Relaxed crystal structures

ZrNb3C4 (I4/mmm), relaxed in r2SCAN:
{"group": "I4/mmm", "cell": {"a": 4.536, "c": 9.059}, "sites": [["Zr", "2a", 0, 0, 0], ["Nb", "2b", 0, 0, 0.5], ["Nb", "4d", 0, 0.5, 0.25], ["C", "4c", 0, 0.5, 0], ["C", "4e", 0, 0, 0.2521]]}

Ca3RhC4 (Immm), relaxed in r2SCAN:
{"group": "Immm", "cell": {"a": 3.846, "b": 4.546, "c": 13.304}, "sites": [["Rh", "2a", 0, 0, 0], ["Ca", "2c", 0.5, 0.5, 0], ["Ca", "4j", 0.5, 0, 0.1831], ["C", "8l", 0, 0.3537, 0.1239]]}
